Relaxed structures from a DFT study of Cl on Si's site in Si (Fd-3m)

They can include metastable forms and reference structures, such as a clean host or a free molecule. Learned potentials proposed many of the starting structures, and made any amorphous part.

A periodic cell (ClSi255, charge +1), relaxed in r2SCAN:
256
Lattice="-10.8885 10.8885 10.8885 10.8885 -10.8885 10.8885 10.8885 10.8885 -10.8885" pbc="T T T"
Si 8.154 8.163 -5.446
Si 5.44 10.887 -5.441
Si 9.522 4.079 -4.078
Si 14.967 4.081 -4.081
Si 6.801 6.8 -4.078
Si 4.081 9.527 -4.08
Si 6.803 12.245 -4.081
Si 4.086 14.967 -4.088
Si 12.215 6.76 -4.025
Si 9.481 9.494 -4.025
Si 10.888 2.72 -2.719
Si 16.333 2.722 -2.721
Si 8.164 5.442 -2.718
Si 13.618 5.42 -2.69
Si 5.441 8.166 -2.719
Si 10.883 8.162 -2.682
Si 2.721 10.888 -2.72
Si 8.141 10.897 -2.69
Si 5.443 13.611 -2.721
Si 9.526 1.359 -1.36
Si 14.97 1.361 -1.36
Si 6.801 4.08 -1.358
Si 4.081 6.805 -1.36
Si 1.36 9.527 -1.36
Si 4.083 12.249 -1.36
Si 12.243 4.068 -1.341
Si 9.516 6.794 -1.34
Si 6.79 9.522 -1.341
Si 10.888 0 0
Si 2.722 2.744 -0.028
Si 8.165 2.72 0.001
Si 13.613 2.714 0.011
Si 0.001 5.444 -0.002
Si 5.442 5.444 0.001
Si 10.888 5.438 0.013
Si 2.721 8.167 0
Si 8.16 8.166 0.013
Si 0 10.888 0
Si 5.435 10.891 0.011
Si 2.72 13.611 -0.002
Si 1.339 1.392 1.314
Si 1.382 17.662 1.314
Si 9.527 -1.362 1.36
Si 14.971 -1.36 1.36
Si 6.803 1.358 1.361
Si 12.247 1.356 1.366
Si 17.694 1.361 1.358
Si 4.079 4.082 1.361
Si 9.524 4.078 1.368
Si 14.973 4.08 1.366
Si 1.36 6.806 1.36
Si 6.8 6.803 1.368
Si 12.249 6.802 1.371
Si -1.357 9.529 1.366
Si 4.078 9.526 1.366
Si 9.523 9.527 1.371
Si 1.361 12.249 1.36
Si 6.802 12.251 1.366
Si -1.358 14.973 1.361
Si 4.083 14.973 1.358
Si 2.923 0.202 2.493
Si -0.202 18.853 2.492
Si 5.451 -2.711 2.72
Si 10.887 -2.72 2.723
Si 8.169 0.002 2.72
Si 13.61 -0.003 2.723
Si 19.046 -0.011 2.72
Si 0.011 2.73 2.72
Si 5.46 2.739 2.721
Si 10.888 2.719 2.726
Si 16.335 2.717 2.724
Si -2.718 5.441 2.724
Si 2.724 5.448 2.72
Si 13.613 5.44 2.727
Si 8.173 5.451 2.724
Si 0.002 8.166 2.723
Si 5.441 8.167 2.726
Si 10.889 8.168 2.727
Si -2.72 10.888 2.726
Si 2.719 10.889 2.723
Si 8.162 10.891 2.727
Si -0.003 13.607 2.72
Si 5.439 13.614 2.724
Si 2.71 16.325 2.72
Si 9.527 -4.081 4.083
Si 14.97 -4.082 4.086
Si 6.814 -1.359 4.084
Si 12.249 -1.361 4.081
Si 17.684 -1.363 4.084
Si -1.346 1.345 4.06
Si 4.106 1.385 4.095
Si 9.527 1.36 4.086
Si 14.971 1.359 4.083
Si -4.072 4.071 4.081
Si 1.362 4.092 4.084
Si 6.817 4.095 4.086
Si 12.249 4.08 4.085
Si -1.359 6.805 4.083
Si 4.081 6.806 4.086
Si 9.53 6.808 4.086
Si -4.081 9.527 4.085
Si 1.36 9.527 4.082
Si 6.802 9.528 4.085
Si -1.36 12.249 4.086
Si 4.08 12.25 4.083
Si 1.359 14.963 4.084
Si -1.385 17.67 4.094
Cl 1.36 -1.36 4.548
Si 10.887 -5.441 5.443
Si 8.169 -2.721 5.447
Si 13.61 -2.718 5.442
Si 5.456 0.003 5.443
Si 10.888 -0.004 5.442
Si 2.724 2.734 5.443
Si 8.168 2.724 5.444
Si 13.611 2.718 5.443
Si -5.435 5.435 5.444
Si 0 5.448 5.447
Si 5.445 5.446 5.444
Si 10.888 5.442 5.443
Si -2.719 8.166 5.443
Si 2.717 8.166 5.442
Si 8.164 8.167 5.443
Si -5.443 10.888 5.443
Si 0.004 10.888 5.442
Si 5.44 10.889 5.443
Si -2.724 13.609 5.444
Si 2.721 13.607 5.447
Si -0.003 16.321 5.442
Si 5.429 -5.429 5.454
Si -2.708 2.707 5.454
Si 2.847 -2.847 5.655
Si -0.126 0.126 5.656
Si 9.524 -6.801 6.801
Si 14.97 -6.804 6.805
Si 6.807 -4.079 6.808
Si 12.248 -4.075 6.799
Si 9.528 -1.36 6.809
Si 6.809 1.366 6.811
Si 12.25 1.353 6.799
Si -1.357 4.085 6.808
Si 4.087 4.087 6.811
Si 9.528 4.082 6.805
Si -4.079 6.802 6.801
Si 1.361 6.807 6.809
Si 6.804 6.806 6.805
Si 12.251 6.803 6.801
Si -1.354 9.526 6.799
Si 4.075 9.529 6.799
Si 9.524 9.529 6.801
Si -4.083 12.249 6.805
Si 1.36 12.248 6.808
Si 6.8 12.253 6.801
Si 4.128 -1.327 6.864
Si 1.394 1.406 6.864
Si 8.166 -5.445 8.168
Si 13.611 -5.433 8.154
Si 5.468 -2.73 8.198
Si 10.888 -2.722 8.168
Si 2.726 0.004 8.207
Si 8.168 0 8.17
Si -0.009 2.747 8.198
Si 5.446 2.724 8.171
Si 10.887 2.71 8.154
Si -2.723 5.445 8.168
Si 2.721 5.447 8.17
Si 8.165 5.444 8.163
Si 13.611 5.439 8.157
Si -5.44 8.165 8.157
Si -0.001 8.167 8.168
Si 5.432 8.165 8.154
Si 10.886 8.164 8.156
Si -2.711 10.89 8.154
Si 2.721 10.888 8.168
Si 8.161 10.89 8.157
Si -5.445 13.611 8.163
Si 6.804 -6.805 9.528
Si 12.246 -6.788 9.506
Si 4.084 -4.085 9.542
Si 9.526 -4.082 9.529
Si 6.82 -1.355 9.547
Si -1.363 1.363 9.542
Si 4.093 1.372 9.549
Si 9.529 1.362 9.528
Si -4.083 4.082 9.528
Si 1.366 4.098 9.547
Si 6.808 4.086 9.531
Si 12.252 4.065 9.506
Si -6.8 6.8 9.513
Si -1.361 6.805 9.529
Si 4.083 6.807 9.528
Si 9.528 6.806 9.521
Si -4.066 9.525 9.506
Si 1.36 9.527 9.529
Si 6.787 9.53 9.506
Si -6.807 12.249 9.521
Si 1.36 -1.361 9.554
Si 8.167 -8.168 10.886
Si 5.448 -5.448 10.897
Si 2.725 -2.726 10.904
Si 8.174 -2.725 10.899
Si -0.004 0.004 10.904
Si 5.449 0 10.902
Si -2.727 2.726 10.897
Si 2.722 2.728 10.902
Si 8.167 2.722 10.89
Si -5.447 5.446 10.886
Si 5.444 5.446 10.89
Si 10.887 5.422 10.86
Si -0.003 5.453 10.899
Si -8.164 8.164 10.862
Si -2.723 8.168 10.886
Si 2.721 8.167 10.889
Si 8.144 8.165 10.86
Si -5.423 10.889 10.86
Si 5.444 10.887 10.886
Si 9.526 -6.806 12.247
Si -4.085 6.805 12.247
Si 6.806 6.809 12.249
Si -6.774 9.506 12.202
Si 9.495 9.548 12.202
Si 6.808 -4.085 12.255
Si 4.086 -1.361 12.259
Si 1.361 1.364 12.259
Si 6.81 1.364 12.256
Si -1.363 4.086 12.255
Si 4.085 4.088 12.256
Si 1.362 6.81 12.255
Si 5.447 -2.725 13.616
Si 2.72 -0.002 13.616
Si -0.003 2.726 13.616
Si 5.437 2.715 13.612
Si -2.726 5.449 13.612
Si 2.721 5.447 13.614
Si 8.149 5.428 13.609
Si 5.44 8.164 13.608
Si -6.822 6.821 14.948
Si 4.089 -4.089 14.973
Si 1.36 -1.361 14.975
Si -1.368 1.367 14.973
Si 4.079 1.358 14.974
Si -4.096 4.095 14.97
Si 1.36 4.086 14.973
Si 6.792 4.071 14.974
Si 2.725 -2.725 16.331
Si -0.004 0.003 16.331
Si -2.732 2.732 16.332
Si 2.721 2.724 16.332
Si 5.442 5.443 16.332
Si 4.085 -1.363 17.689
Si 1.359 1.363 17.689
Si 2.723 0.002 19.045
Si -0.002 2.727 19.046
Si 1.36 -1.361 20.399
Si -1.367 1.367 20.402
Si -0.003 0.002 21.75

A periodic cell (ClSi255, net moment 1 μB), relaxed in r2SCAN:
256
Lattice="-10.8885 10.8885 10.8885 10.8885 -10.8885 10.8885 10.8885 10.8885 -10.8885" pbc="T T T"
Si 9.527 9.528 -9.527
Si 10.893 8.172 -8.167
Si 8.166 10.888 -8.165
Si 9.536 6.815 -6.804
Si 6.805 9.527 -6.805
Si 10.887 5.445 -5.444
Si 8.165 8.166 -5.444
Si 13.608 8.166 -5.445
Si 10.887 10.888 -5.444
Si 4.077 4.103 -4.063
Si 6.802 6.803 -4.085
Si 12.248 6.806 -4.083
Si 4.082 9.527 -4.084
Si 9.524 9.528 -4.083
Si 6.795 12.25 -4.092
Si 4.082 14.971 -4.08
Si 10.887 2.722 -2.722
Si 8.164 5.443 -2.723
Si 13.608 5.428 -2.738
Si 2.721 5.463 -2.703
Si 5.442 8.166 -2.722
Si 10.886 8.167 -2.721
Si 2.723 10.889 -2.723
Si 8.151 10.889 -2.736
Si 5.444 13.611 -2.722
Si 2.721 16.318 -2.707
Si 4.084 1.361 -1.359
Si 9.536 1.362 -1.351
Si 14.969 1.36 -1.36
Si 20.412 1.359 -1.357
Si 1.363 4.085 -1.358
Si 6.802 4.082 -1.363
Si 12.248 4.083 -1.361
Si 17.698 4.074 -1.366
Si 9.525 6.806 -1.36
Si 14.984 6.776 -1.39
Si 1.363 9.529 -1.361
Si 6.802 9.528 -1.364
Si 4.083 12.25 -1.361
Si 9.513 12.243 -1.376
Si 1.36 14.963 -1.351
Si 4.083 17.691 -1.359
Si 1.359 20.413 -1.359
Si 4.083 6.817 -1.349
Si 0 -0.001 0.001
Si 5.445 -0.001 0.001
Si 10.893 -0.001 0.005
Si 16.323 0 0.009
Si 2.722 2.721 0.001
Si 8.165 2.722 -0.001
Si 13.608 2.721 0
Si 19.056 2.718 0.003
Si 0.005 5.441 0.003
Si 5.442 5.444 0
Si 10.886 5.445 0.001
Si 16.339 5.431 -0.006
Si 13.605 8.12 -0.046
Si 2.722 8.174 0.008
Si 8.161 8.166 0
Si 0.002 10.89 -0.001
Si 5.443 10.888 -0.001
Si 10.863 10.879 -0.017
Si 2.722 13.605 0.006
Si 0 16.333 -0.001
Si 4.078 -1.357 1.361
Si 9.527 -1.361 1.361
Si 14.967 -1.361 1.365
Si 1.363 1.358 1.361
Si 6.805 1.361 1.361
Si 12.25 1.361 1.364
Si 17.692 1.36 1.363
Si -1.348 4.069 1.361
Si 4.082 4.082 1.361
Si 9.524 4.083 1.362
Si 14.974 4.079 1.359
Si 1.363 6.806 1.363
Si 6.802 6.802 1.361
Si 12.253 6.801 1.364
Si -1.355 9.524 1.358
Si 4.083 9.532 1.365
Si 9.517 9.529 1.363
Si 1.361 12.248 1.364
Si 6.802 12.251 1.358
Si -1.36 14.974 1.362
Si 4.082 14.972 1.362
Si 1.36 17.694 1.361
Si 5.435 -2.714 2.723
Si 10.888 -2.722 2.721
Si 16.333 -2.722 2.721
Si 2.721 0.001 2.723
Si 8.166 0.001 2.721
Si 13.609 0 2.723
Si 0.007 2.714 2.724
Si 5.438 2.717 2.722
Si 10.887 2.723 2.721
Si 16.333 2.721 2.724
Si -2.698 5.421 2.726
Si 2.723 5.443 2.723
Si 8.151 5.43 2.723
Si 13.611 5.436 2.72
Si 10.863 8.149 2.713
Si 0.002 8.165 2.724
Si 5.443 8.165 2.722
Si -2.713 10.886 2.72
Si 2.722 10.89 2.724
Si 8.158 10.889 2.722
Si 0 13.612 2.722
Si 5.443 13.611 2.721
Si -2.708 16.348 2.722
Si 2.721 16.333 2.722
Si 4.08 -4.082 4.082
Si 9.524 -4.079 4.081
Si 14.973 -4.082 4.083
Si 1.362 -1.358 4.084
Si 6.804 -1.359 4.082
Si 12.252 -1.362 4.08
Si -1.362 1.36 4.084
Si 4.08 1.359 4.083
Si 9.526 1.362 4.083
Si 14.968 1.361 4.082
Si -4.083 4.082 4.085
Si 1.361 4.083 4.084
Si 6.795 4.074 4.083
Si 12.247 4.081 4.085
Si -1.359 6.804 4.085
Si 4.083 6.805 4.084
Si 9.513 6.79 4.077
Si 14.969 6.801 4.077
Si -4.077 9.525 4.075
Si 1.361 9.531 4.082
Si 6.802 9.525 4.085
Si 4.083 12.248 4.082
Si -1.359 12.251 4.085
Si 9.51 12.251 4.085
Si -4.067 14.987 4.079
Si 1.36 14.972 4.083
Si 12.057 9.368 4.273
Si 10.883 -5.436 5.448
Si 8.167 -2.719 5.441
Si 13.611 -2.722 5.443
Si 5.445 0.002 5.443
Si 10.896 0.002 5.436
Si 16.327 -0.001 5.439
Si -2.723 2.721 5.446
Si 2.722 2.723 5.445
Si 8.165 2.723 5.444
Si 13.611 2.723 5.445
Si -5.446 5.445 5.445
Si 0.001 5.444 5.446
Si 5.444 5.444 5.445
Si 10.89 5.447 5.442
Si -2.722 8.165 5.446
Si 2.722 8.172 5.439
Si 8.17 8.168 5.443
Si 0 10.888 5.446
Si 5.443 10.888 5.444
Si -2.724 13.608 5.442
Si 2.72 13.606 5.439
Si 8.158 13.614 5.447
Si 5.441 16.331 5.44
Si 13.616 8.144 5.468
Si -5.42 10.872 5.473
Si 10.847 10.91 5.481
Si 6.809 -4.089 6.796
Si 12.252 -4.08 6.807
Si 4.085 -1.363 6.801
Si 9.541 -1.362 6.792
Si 1.359 1.362 6.803
Si 6.805 1.362 6.804
Si 12.25 1.362 6.805
Si -1.36 4.082 6.807
Si 4.082 4.086 6.805
Si 9.528 4.085 6.804
Si -4.085 6.806 6.807
Si 1.361 6.815 6.796
Si 6.807 6.808 6.804
Si 12.254 6.789 6.821
Si -6.809 9.525 6.812
Si -1.36 9.528 6.808
Si 4.082 9.528 6.805
Si 9.504 9.534 6.83
Si -4.067 12.245 6.821
Si 1.36 12.249 6.806
Si 6.801 12.247 6.808
Si -1.363 14.97 6.804
Si 4.083 14.962 6.796
Si 8.19 0.003 8.143
Si 10.883 -8.163 8.175
Si 8.167 -5.446 8.165
Si 5.451 -2.728 8.153
Si 10.893 -2.72 8.164
Si 2.723 -0.002 8.159
Si 0.001 2.72 8.169
Si 5.443 2.723 8.168
Si 10.889 2.724 8.166
Si -2.722 5.443 8.168
Si 8.167 5.446 8.165
Si 2.721 5.46 8.152
Si -5.444 8.165 8.17
Si 0 8.166 8.167
Si 5.444 8.168 8.166
Si 10.889 8.168 8.163
Si -8.168 10.889 8.172
Si -2.708 10.888 8.182
Si 2.721 10.888 8.167
Si 8.145 10.888 8.188
Si -5.448 13.608 8.163
Si 5.441 13.607 8.165
Si 9.538 -4.09 9.521
Si 1.364 -1.358 9.523
Si 6.848 -1.377 9.486
Si 4.08 1.355 9.523
Si 9.53 1.362 9.526
Si -4.082 4.081 9.53
Si 1.366 4.099 9.511
Si 6.804 4.084 9.528
Si -1.36 6.804 9.529
Si 4.083 6.808 9.524
Si 9.528 6.807 9.526
Si -4.081 9.527 9.53
Si 1.36 9.527 9.528
Si 6.791 9.528 9.541
Si 5.505 -0.001 10.825
Si 8.183 -2.73 10.881
Si -2.718 2.721 10.891
Si 2.727 2.746 10.867
Si 8.167 2.724 10.888
Si -5.444 5.444 10.89
Si 0.001 5.441 10.89
Si 5.444 5.448 10.887
Si -8.166 8.166 10.889
Si -2.723 8.166 10.89
Si 2.722 8.167 10.888
Si 8.165 8.168 10.888
Si 4.278 -1.544 12.067
Si 1.169 1.551 12.09
Si 6.848 -4.125 12.234
Si 6.812 1.353 12.248
Si 4.079 4.09 12.248
Si -4.098 6.819 12.25
Si 1.359 6.807 12.247
Si 6.807 6.807 12.249
Si -1.384 4.108 12.256
Cl 3.135 -0.258 13.353
Si 5.505 -2.786 13.609
Si -0.042 2.759 13.632
Si 5.469 2.751 13.594
Si 2.721 5.45 13.611
Si -2.743 5.466 13.611
Si -4.087 4.086 14.969
Si 1.353 4.098 14.973
Si 4.274 1.578 15.189
Si 5.441 5.441 16.331
Si 2.69 2.759 16.37
Si 1.353 1.362 17.709
Si -1.361 4.082 17.693
